Relaxed structures from a DFT study of Mo(NMe2)4 adsorbed on α-cristobalite SiO2(101) with 4.9 single silanols per nm²

They can include metastable forms and reference structures, such as a clean host or a free molecule. Learned potentials proposed many of the starting structures, and made any amorphous part.

A slab (C8H40MoN4O64Si32), relaxed in r2SCAN+rVV10 with the first 40 atoms held:
149
Lattice="12.8567 0 0 -2.0524 12.6918 0 0 0 32" pbc="T T F"
H 7.08 2.814 5
H 3.353 5.987 5
H -0.375 9.16 5
H 8.755 12.333 5
H 1.73 0.184 5.474
H 10.859 3.357 5.474
H 7.132 6.53 5.474
H 3.405 9.703 5.474
O 5.86 1.102 6.332
O 2.133 4.275 6.332
O 11.262 7.448 6.332
O 7.535 10.621 6.332
Si 6.589 2.542 6.355
Si 2.862 5.715 6.355
Si -0.866 8.888 6.355
Si 8.264 12.061 6.355
Si 2.254 0.294 6.843
O 9.267 0.518 6.773
Si 11.383 3.467 6.843
O 5.539 3.691 6.773
Si 7.656 6.64 6.843
O 1.812 6.864 6.773
Si 3.929 9.813 6.843
O 10.941 10.037 6.773
O 0 2.816 6.898
O 9.129 5.989 6.898
O 5.402 9.162 6.898
O 1.675 12.335 6.898
Si 5.232 0.017 7.345
O 2.383 1.84 7.29
Si 1.505 3.19 7.345
O 11.512 5.013 7.29
Si 10.634 6.363 7.345
O 7.785 8.186 7.29
Si 6.907 9.536 7.345
O 4.058 11.358 7.29
O 7.806 2.577 7.414
O 4.078 5.75 7.414
O 0.351 8.923 7.414
O 9.48 12.096 7.414
Si 10.782 11.24 7.849
Si 9.104 1.718 7.856
O 10.408 2.673 7.864
Si 5.377 4.895 7.861
O 6.683 5.844 7.863
Si 1.645 8.065 7.851
O 2.954 9.014 7.866
O -0.774 12.196 7.863
O 5.275 0.655 8.823
O 1.535 3.829 8.824
O 10.654 6.999 8.824
O 6.939 10.132 8.844
O 1.389 7.505 9.344
O 10.598 10.676 9.349
O 8.908 1.153 9.359
O 5.179 4.37 9.38
O 0.04 2.167 10.207
O 9.188 5.332 10.234
O 1.777 11.637 10.197
Si 4.598 0.372 10.253
Si 0.85 3.569 10.254
Si 9.973 6.751 10.259
O 5.466 8.475 10.277
Si 6.275 9.878 10.292
O 3.559 1.566 10.576
O -0.161 4.781 10.589
O 8.965 7.964 10.593
O 5.264 11.105 10.593
Si 9.36 1.351 10.903
Si 5.618 4.546 10.933
Si 1.891 7.676 10.872
Si 11.065 10.898 10.883
O 3.354 7.026 11.022
O -0.32 10.291 11.136
O 10.841 0.761 11.152
O 7.101 3.96 11.168
O 9.457 2.917 11.294
O 2.03 9.232 11.293
O -1.678 12.465 11.265
O 5.743 0.382 11.395
Si 12.388 1.144 11.365
O 2.002 3.548 11.39
Si 8.654 4.314 11.386
O 5.687 6.087 11.418
O 11.131 6.759 11.387
Si 4.859 7.483 11.417
O 7.423 9.892 11.433
Si 1.234 10.634 11.358
Si 3.324 2.677 11.731
Si -0.412 5.891 11.74
Si 5.017 12.209 11.749
O 8.319 0.543 11.843
O 4.585 3.682 11.837
O 0.853 6.894 11.844
Si 8.781 9.072 11.768
O 10.006 10.126 11.818
O -0.234 1.862 12.815
O 8.892 5.024 12.838
O 4.934 8.289 12.808
O 1.475 11.374 12.797
O 2.988 1.909 13.133
O -0.765 5.138 13.145
H 2.383 11.327 13.132
H 3.264 0.986 13.194
H 0.671 1.808 13.154
H -0.477 4.22 13.23
H 9.805 5.019 13.158
H 8.66 7.381 13.215
O 8.682 8.345 13.21
H 4.941 10.513 13.196
O 4.684 11.447 13.151
H 3.318 5.857 13.708
H 5.004 7.862 13.74
H 1.623 5.428 14.002
H 6.881 6.443 14.049
H 2.89 4.187 14.11
C 2.655 5.238 14.319
H 2.904 9.024 14.32
H 5.704 5.373 14.812
H 6.856 8.901 14.756
H 1.194 9.062 14.8
C 6.301 6.275 14.962
C 2.218 9.287 15.131
N 5.422 7.414 15.242
H 2.279 10.373 15.287
C 6.201 8.612 15.584
N 2.848 5.518 15.731
H 7.01 6.097 15.781
H 5.522 9.44 15.802
H 0.89 4.913 16.285
Mo 3.797 7.078 16.345
N 2.573 8.577 16.348
H 2.133 3.658 16.421
H 6.836 8.438 16.463
C 1.941 4.732 16.552
H 0.592 8.576 17.114
C 1.618 8.833 17.413
H 2.078 4.976 17.606
H 1.621 9.896 17.692
H 4.708 4.671 17.811
N 4.448 6.729 18.121
H 1.877 8.25 18.299
C 4.903 5.424 18.577
H 4.423 8.741 18.708
H 5.978 5.424 18.801
C 4.73 7.77 19.097
H 5.8 7.816 19.346
H 4.378 5.126 19.495
H 4.185 7.587 20.034

A slab (C8H40MoN4O64Si32), relaxed in r2SCAN+rVV10 with the first 40 atoms held:
149
Lattice="12.8567 0 0 -2.0524 12.6918 0 0 0 32" pbc="T T F"
H 7.08 2.814 5
H 3.353 5.987 5
H -0.375 9.16 5
H 8.755 12.333 5
H 1.73 0.184 5.474
H 10.859 3.357 5.474
H 7.132 6.53 5.474
H 3.405 9.703 5.474
O 5.86 1.102 6.332
O 2.133 4.275 6.332
O 11.262 7.448 6.332
O 7.535 10.621 6.332
Si 6.589 2.542 6.355
Si 2.862 5.715 6.355
Si -0.866 8.888 6.355
Si 8.264 12.061 6.355
Si 2.254 0.294 6.843
O 9.267 0.518 6.773
Si 11.383 3.467 6.843
O 5.539 3.691 6.773
Si 7.656 6.64 6.843
O 1.812 6.864 6.773
Si 3.929 9.813 6.843
O 10.941 10.037 6.773
O 0 2.816 6.898
O 9.129 5.989 6.898
O 5.402 9.162 6.898
O 1.675 12.335 6.898
Si 5.232 0.017 7.345
O 2.383 1.84 7.29
Si 1.505 3.19 7.345
O 11.512 5.013 7.29
Si 10.634 6.363 7.345
O 7.785 8.186 7.29
Si 6.907 9.536 7.345
O 4.058 11.358 7.29
O 7.806 2.577 7.414
O 4.078 5.75 7.414
O 0.351 8.923 7.414
O 9.48 12.096 7.414
Si 9.107 1.721 7.847
O 10.408 2.678 7.863
Si 5.377 4.891 7.851
O 6.679 5.847 7.863
Si 1.649 8.064 7.852
O 2.953 9.017 7.865
Si 10.781 11.238 7.854
O -0.775 12.195 7.863
O 5.252 0.657 8.823
O 1.529 3.831 8.825
O 10.662 7.016 8.818
O 6.897 10.159 8.837
O 8.932 1.149 9.345
O 5.189 4.301 9.343
O 1.436 7.485 9.346
O 10.604 10.671 9.359
O 0.059 2.184 10.246
O 9.163 5.388 10.221
O 1.732 11.688 10.238
Si 4.576 0.411 10.262
Si 0.854 3.595 10.264
Si 9.975 6.79 10.253
O 5.447 8.555 10.335
Si 6.24 9.967 10.3
O 3.554 1.624 10.581
O -0.162 4.806 10.591
O 8.975 8.011 10.58
O 5.254 11.2 10.629
Si 9.392 1.399 10.875
Si 5.655 4.53 10.877
Si 1.919 7.689 10.879
Si 11.07 10.89 10.897
O 7.132 3.929 11.136
O 3.38 7.051 11.099
O 10.852 0.774 11.162
O 9.533 2.973 11.217
O 5.768 6.097 11.229
O 2.049 9.255 11.247
O -0.318 10.284 11.168
O -1.678 12.459 11.267
O 5.716 0.433 11.401
Si 12.402 1.144 11.385
O 2.01 3.606 11.399
Si 8.675 4.332 11.354
O 11.126 6.783 11.39
Si 4.91 7.457 11.406
O 7.427 9.984 11.405
Si 1.238 10.642 11.381
Si 3.337 2.74 11.735
Si -0.407 5.923 11.74
Si 8.745 9.114 11.746
O 8.313 0.673 11.823
O 4.608 3.738 11.827
O 0.859 6.922 11.837
O 10.011 10.118 11.845
Si 5.021 12.317 11.792
O 8.909 5.004 12.825
O 1.501 11.314 12.845
O -0.222 1.825 12.852
O 5.025 8.021 12.919
H 9.824 4.981 13.142
H 0.689 1.79 13.176
O 3.003 2.008 13.154
O -0.764 5.185 13.151
H 5.895 8.286 13.233
O 8.438 8.373 13.162
H 2.405 11.234 13.182
O 4.784 11.653 13.231
H 3.388 1.135 13.296
H -0.394 4.307 13.293
H 8.711 7.454 13.252
H 7.947 11.768 13.447
H 6.955 2.912 13.541
H 6.369 1.32 14.032
H 5.486 11.813 13.976
H 9.864 0.706 14.114
C 6.548 2.34 14.383
C 7.842 12.339 14.378
H 5.579 2.785 14.649
H 6.89 9.897 14.73
H 8.734 12.153 14.99
N 6.618 11.962 15.094
H 7.956 4.377 15.441
N 7.464 2.332 15.513
C 6.714 10.58 15.571
H 3.608 11.682 15.642
C 7.547 3.639 16.143
H 5.787 10.291 16.068
Mo 7.957 0.66 16.347
H 7.55 10.448 16.271
H 10.318 2.397 16.487
H 6.559 4.001 16.46
H 2.382 12.641 16.506
C 3.277 12.012 16.63
H 8.198 3.597 17.018
H 2.973 11.121 17.196
N 6.402 0.029 17.309
H 11.435 1.294 17.317
C 10.479 1.827 17.404
N 9.371 0.909 17.622
H 10.571 2.536 18.238
H 5.101 1.217 18.495
C 5.968 0.549 18.595
H 8.476 12.184 18.698
C 9.595 0.063 18.785
H 6.715 12.053 18.901
H 6.779 1.103 19.069
H 3.621 12.422 19.267
H 9.666 0.668 19.699

A slab (C8H40MoN4O64Si32), relaxed in r2SCAN+rVV10 with the first 40 atoms held:
149
Lattice="12.8567 0 0 -2.0524 12.6918 0 0 0 32" pbc="T T F"
H 7.08 2.814 5
H 3.353 5.987 5
H -0.375 9.16 5
H 8.755 12.333 5
H 1.73 0.184 5.474
H 10.859 3.357 5.474
H 7.132 6.53 5.474
H 3.405 9.703 5.474
O 5.86 1.102 6.332
O 2.133 4.275 6.332
O 11.262 7.448 6.332
O 7.535 10.621 6.332
Si 6.589 2.542 6.355
Si 2.862 5.715 6.355
Si -0.866 8.888 6.355
Si 8.264 12.061 6.355
Si 2.254 0.294 6.843
O 9.267 0.518 6.773
Si 11.383 3.467 6.843
O 5.539 3.691 6.773
Si 7.656 6.64 6.843
O 1.812 6.864 6.773
Si 3.929 9.813 6.843
O 10.941 10.037 6.773
O 0 2.816 6.898
O 9.129 5.989 6.898
O 5.402 9.162 6.898
O 1.675 12.335 6.898
Si 5.232 0.017 7.345
O 2.383 1.84 7.29
Si 1.505 3.19 7.345
O 11.512 5.013 7.29
Si 10.634 6.363 7.345
O 7.785 8.186 7.29
Si 6.907 9.536 7.345
O 4.058 11.358 7.29
O 7.806 2.577 7.414
O 4.078 5.75 7.414
O 0.351 8.923 7.414
O 9.48 12.096 7.414
Si 10.78 11.24 7.849
Si 9.105 1.717 7.854
O 10.407 2.674 7.864
Si 5.376 4.891 7.853
O 6.68 5.844 7.865
Si 1.653 8.066 7.854
O 2.953 9.022 7.864
O -0.774 12.195 7.863
O 5.265 0.664 8.821
O 1.528 3.833 8.823
O 10.62 6.987 8.837
O 6.933 10.19 8.813
O 5.162 4.317 9.348
O 10.596 10.672 9.348
O 8.917 1.132 9.35
O 1.477 7.501 9.359
O 0.046 2.186 10.234
O 5.512 8.496 10.229
O 1.761 11.684 10.221
Si 4.593 0.413 10.259
Si 0.848 3.594 10.26
O 9.212 5.346 10.334
Si 9.981 6.771 10.305
Si 6.272 9.929 10.254
O 3.568 1.613 10.594
O -0.157 4.81 10.595
O 5.222 11.116 10.579
O 8.967 7.978 10.654
Si 9.383 1.337 10.889
Si 5.652 4.507 10.881
Si 1.954 7.71 10.895
Si 11.073 10.898 10.878
O 10.859 0.735 11.144
O 7.115 3.869 11.086
O 3.431 7.119 11.149
O -0.312 10.286 11.126
O 9.491 2.899 11.267
O 5.784 6.069 11.267
O 2.058 9.276 11.282
O -1.656 12.466 11.251
O 5.747 0.42 11.395
Si 12.4 1.139 11.371
O 2.007 3.594 11.39
Si 8.644 4.269 11.412
O 11.176 6.806 11.398
Si 4.988 7.466 11.374
O 7.433 9.986 11.37
Si 1.234 10.659 11.365
Si 3.329 2.732 11.743
Si 5.011 12.232 11.734
O 8.338 0.53 11.831
O 4.597 3.73 11.835
Si -0.371 5.927 11.752
O 0.908 6.916 11.839
Si 8.751 9.124 11.786
O 10.023 10.132 11.831
O -0.232 1.823 12.837
O 5.246 8.163 12.83
O 1.457 11.363 12.825
O 8.736 4.857 12.916
O 4.676 11.48 13.144
H 0.681 1.811 13.157
O 2.978 1.994 13.154
H -0.455 4.262 13.246
O -0.673 5.198 13.175
H 9.588 5.178 13.23
H 6.155 8.087 13.159
O 8.48 8.443 13.213
H 4.965 10.562 13.217
H 2.366 11.329 13.156
H 3.316 1.099 13.274
H 11.143 8.566 13.797
H -0.137 9.364 13.751
H 8.351 11.47 13.895
H 8.657 9.006 14.062
H -0.256 7.683 14.305
C -0.758 8.659 14.318
H 10.031 11.355 14.447
C 8.991 11.286 14.77
H 6.65 10.012 14.956
H 8.947 6.862 15.051
N 8.731 9.959 15.339
H 8.788 12.084 15.496
H 10.099 5.651 15.662
N -0.961 9.133 15.679
C 7.344 9.86 15.795
C 9.293 6.344 15.948
H 0.995 9.855 15.973
H 7.161 8.869 16.215
H 8.458 5.738 16.325
H 0.77 8.16 16.43
C 0.287 9.147 16.425
Mo 10.145 9.131 16.488
H 7.106 10.618 16.552
N 9.739 7.298 16.954
H -1.299 11.588 17.31
H 0.109 9.453 17.457
H 11.096 5.939 17.86
C 10.279 6.625 18.124
N 10.182 10.205 18.082
C 10.942 11.441 18.199
H 10.283 12.313 18.314
H 9.503 6.031 18.625
H 10.659 7.358 18.838
H 8.715 9.095 19.086
H -1.253 11.413 19.075
C 9.3 10.006 19.221
H 8.608 10.849 19.352
H 9.877 9.911 20.151

A slab (C8H40MoN4O64Si32), relaxed in r2SCAN+rVV10 with the first 40 atoms held:
149
Lattice="12.8567 0 0 -2.0524 12.6918 0 0 0 32" pbc="T T F"
H 7.08 2.814 5
H 3.353 5.987 5
H -0.375 9.16 5
H 8.755 12.333 5
H 1.73 0.184 5.474
H 10.859 3.357 5.474
H 7.132 6.53 5.474
H 3.405 9.703 5.474
O 5.86 1.102 6.332
O 2.133 4.275 6.332
O 11.262 7.448 6.332
O 7.535 10.621 6.332
Si 6.589 2.542 6.355
Si 2.862 5.715 6.355
Si -0.866 8.888 6.355
Si 8.264 12.061 6.355
Si 2.254 0.294 6.843
O 9.267 0.518 6.773
Si 11.383 3.467 6.843
O 5.539 3.691 6.773
Si 7.656 6.64 6.843
O 1.812 6.864 6.773
Si 3.929 9.813 6.843
O 10.941 10.037 6.773
O 0 2.816 6.898
O 9.129 5.989 6.898
O 5.402 9.162 6.898
O 1.675 12.335 6.898
Si 5.232 0.017 7.345
O 2.383 1.84 7.29
Si 1.505 3.19 7.345
O 11.512 5.013 7.29
Si 10.634 6.363 7.345
O 7.785 8.186 7.29
Si 6.907 9.536 7.345
O 4.058 11.358 7.29
O 7.806 2.577 7.414
O 4.078 5.75 7.414
O 0.351 8.923 7.414
O 9.48 12.096 7.414
Si 9.108 1.719 7.854
O 10.407 2.677 7.864
Si 5.377 4.892 7.854
O 6.68 5.847 7.863
Si 1.65 8.063 7.851
O 2.952 9.02 7.864
Si 10.779 11.237 7.853
O -0.775 12.192 7.864
O 5.226 0.644 8.832
O 1.523 3.854 8.809
O 10.661 7.011 8.822
O 6.925 10.19 8.819
O 1.462 7.471 9.344
O 10.578 10.655 9.347
O 8.937 1.153 9.36
O 5.186 4.326 9.356
O 0.075 2.192 10.23
Si 0.852 3.615 10.249
O 9.18 5.374 10.233
O 5.44 8.557 10.229
Si 4.562 0.461 10.291
Si 9.98 6.783 10.259
Si 6.24 9.967 10.256
O 1.716 11.743 10.336
O 3.571 1.697 10.594
O -0.182 4.816 10.572
O 8.969 7.998 10.583
O 5.239 11.187 10.59
Si 9.397 1.384 10.899
Si 5.647 4.56 10.891
Si 1.922 7.711 10.878
Si 11.05 10.877 10.882
O 7.122 3.956 11.148
O -0.347 10.248 11.134
O 10.871 0.798 11.184
O 5.776 6.133 11.242
O 3.397 7.114 11.151
O 2.036 9.281 11.214
O -1.681 12.447 11.229
O 9.497 2.956 11.258
O 5.75 0.49 11.393
Si 12.433 1.149 11.375
O 2.014 3.668 11.366
Si 8.669 4.334 11.37
O 11.13 6.79 11.4
Si 4.941 7.508 11.366
O 7.396 9.97 11.389
Si 1.192 10.645 11.413
Si -0.398 5.926 11.733
Si 8.722 9.111 11.736
Si 5.009 12.305 11.744
O 8.34 0.603 11.842
Si 3.325 2.793 11.77
O 0.869 6.927 11.829
O 9.984 10.115 11.837
O 4.599 3.798 11.858
O -0.126 1.824 12.831
O 8.905 5.02 12.836
O 5.188 8.19 12.83
O 1.35 11.201 12.925
H 0.812 1.798 13.088
O 2.966 2.016 13.125
O -0.726 5.18 13.148
H 6.108 8.181 13.132
O 8.364 8.369 13.144
H 9.816 4.98 13.161
H 2.235 11.457 13.211
O 4.677 11.577 13.163
H -0.372 4.291 13.264
H 8.733 7.49 13.285
H 4.978 10.669 13.277
H 6.922 3.068 13.571
H 3.663 5.901 13.565
H 5.554 1.992 13.9
H 2.615 4.533 13.991
H 3.189 2.188 14.103
C 6.469 2.411 14.322
C 3.037 5.471 14.356
H 7.168 1.582 14.501
H 2.203 6.166 14.526
H 3.063 0.037 15.23
H 1.171 1.572 15.364
H 7.864 4.404 15.393
H 4.907 7.035 15.395
N 6.189 3.113 15.565
N 3.775 5.249 15.588
H 4.668 0.585 15.754
N 3.193 2.086 15.753
H 1.451 3.265 15.836
C 3.597 0.687 15.935
C 1.759 2.233 16.015
C 7.398 3.713 16.109
C 4.283 6.503 16.125
Mo 4.434 3.551 16.249
H 8.141 2.94 16.35
H 3.456 7.174 16.397
H 3.377 0.334 16.951
H 7.17 4.26 17.026
H 4.877 6.318 17.024
H 1.512 1.968 17.051
N 4.484 3.623 18.174
H 2.883 4.97 18.316
H 6.029 2.221 18.376
C 5.347 2.798 19.002
C 3.53 4.381 18.968
H 4.768 2.1 19.622
H 2.9 3.724 19.584
H 4.049 5.069 19.65
H 5.946 3.419 19.683

A slab (C8H40MoN4O64Si32), relaxed in r2SCAN+rVV10 with the first 40 atoms held:
149
Lattice="12.8567 0 0 -2.0524 12.6918 0 0 0 32" pbc="T T F"
H 7.08 2.814 5
H 3.353 5.987 5
H -0.375 9.16 5
H 8.755 12.333 5
H 1.73 0.184 5.474
H 10.859 3.357 5.474
H 7.132 6.53 5.474
H 3.405 9.703 5.474
O 5.86 1.102 6.332
O 2.133 4.275 6.332
O 11.262 7.448 6.332
O 7.535 10.621 6.332
Si 6.589 2.542 6.355
Si 2.862 5.715 6.355
Si -0.866 8.888 6.355
Si 8.264 12.061 6.355
Si 2.254 0.294 6.843
O 9.267 0.518 6.773
Si 11.383 3.467 6.843
O 5.539 3.691 6.773
Si 7.656 6.64 6.843
O 1.812 6.864 6.773
Si 3.929 9.813 6.843
O 10.941 10.037 6.773
O 0 2.816 6.898
O 9.129 5.989 6.898
O 5.402 9.162 6.898
O 1.675 12.335 6.898
Si 5.232 0.017 7.345
O 2.383 1.84 7.29
Si 1.505 3.19 7.345
O 11.512 5.013 7.29
Si 10.634 6.363 7.345
O 7.785 8.186 7.29
Si 6.907 9.536 7.345
O 4.058 11.358 7.29
O 7.806 2.577 7.414
O 4.078 5.75 7.414
O 0.351 8.923 7.414
O 9.48 12.096 7.414
Si 9.107 1.721 7.847
O 10.406 2.679 7.864
Si 5.375 4.89 7.862
O 6.681 5.843 7.865
Si 1.65 8.073 7.866
O 2.964 9.01 7.86
Si 10.776 11.236 7.851
O -0.779 12.192 7.864
O 5.302 0.659 8.813
O 1.517 3.814 8.834
O 10.658 6.989 8.83
O 6.933 10.161 8.83
O 10.523 10.653 9.334
O 8.93 1.149 9.35
O 5.17 4.343 9.374
O 1.452 7.594 9.401
O 1.741 11.628 10.097
Si 4.554 0.352 10.209
O 9.146 5.344 10.23
O 5.497 8.458 10.247
O -0.007 2.195 10.255
Si 0.847 3.575 10.278
Si 9.961 6.746 10.255
Si 6.255 9.892 10.259
O 3.547 1.587 10.475
O -0.118 4.827 10.616
O 8.947 7.963 10.573
O 5.217 11.084 10.587
Si 9.36 1.374 10.892
Si 5.576 4.498 10.937
Si 11.04 10.862 10.856
Si 1.866 7.844 10.955
O -0.35 10.256 11.034
O 10.817 0.775 11.219
O 7.075 3.955 11.197
O 3.335 7.214 11.217
O -1.731 12.433 11.22
O 9.443 2.938 11.283
O 5.709 0.371 11.358
Si 12.382 1.127 11.391
O 1.998 3.517 11.413
Si 8.627 4.324 11.384
O 5.627 6.056 11.384
O 11.095 6.745 11.406
Si 4.897 7.493 11.414
O 1.978 9.377 11.43
O 7.403 9.936 11.4
Si 1.15 10.806 11.41
Si 3.302 2.593 11.719
Si 8.736 9.076 11.728
Si 4.99 12.24 11.694
O 8.277 0.581 11.801
O 4.562 3.622 11.849
Si -0.398 5.942 11.755
O 9.995 10.078 11.831
O 0.815 6.999 11.865
O 1.285 11.721 12.68
O 8.888 5.025 12.842
O 5.172 8.258 12.846
H 3.114 0.705 12.917
O -0.181 1.77 12.863
O 2.992 1.7 13.035
H 4.902 10.483 13.03
H 0.747 1.706 13.14
H 9.811 5.01 13.134
H 6.098 8.25 13.133
O 8.397 8.319 13.139
O 4.836 11.446 13.141
O -0.727 5.199 13.173
H 8.695 7.404 13.218
H -0.353 4.32 13.298
H 7.897 11.425 13.587
H 6.82 2.018 13.71
H 5.469 0.861 13.758
H 2.453 11.418 13.972
H 9.16 0.226 14.1
H 3.072 9.14 14.29
C 6.097 1.51 14.363
H 1.348 9.488 14.512
C 7.598 12.017 14.461
H 5.451 2.284 14.794
C 2.349 9.661 14.92
N 2.657 11.104 14.945
H 8.514 12.305 14.993
H 7.89 9.52 15.262
H 0.654 11.671 15.31
N 6.763 0.756 15.418
N 6.718 11.278 15.351
Mo 4.801 11.55 15.556
H 8.231 2.234 15.733
H 3.924 0.188 15.764
C 1.646 11.813 15.75
H 2.394 9.254 15.932
C 7.426 10.187 15.997
C 7.496 1.65 16.303
H 6.757 9.596 16.623
H 8.224 10.581 16.642
H 6.82 2.367 16.789
H 1.653 11.432 16.771
H 4.672 9.176 16.989
H 8.02 1.076 17.066
N 4.369 11.222 17.398
C 4.438 9.837 17.832
H 5.77 0.41 18.036
H 3.482 9.501 18.256
C 3.832 12.093 18.424
H 5.216 9.692 18.593
H 2.856 11.742 18.784
H 4.506 12.123 19.291
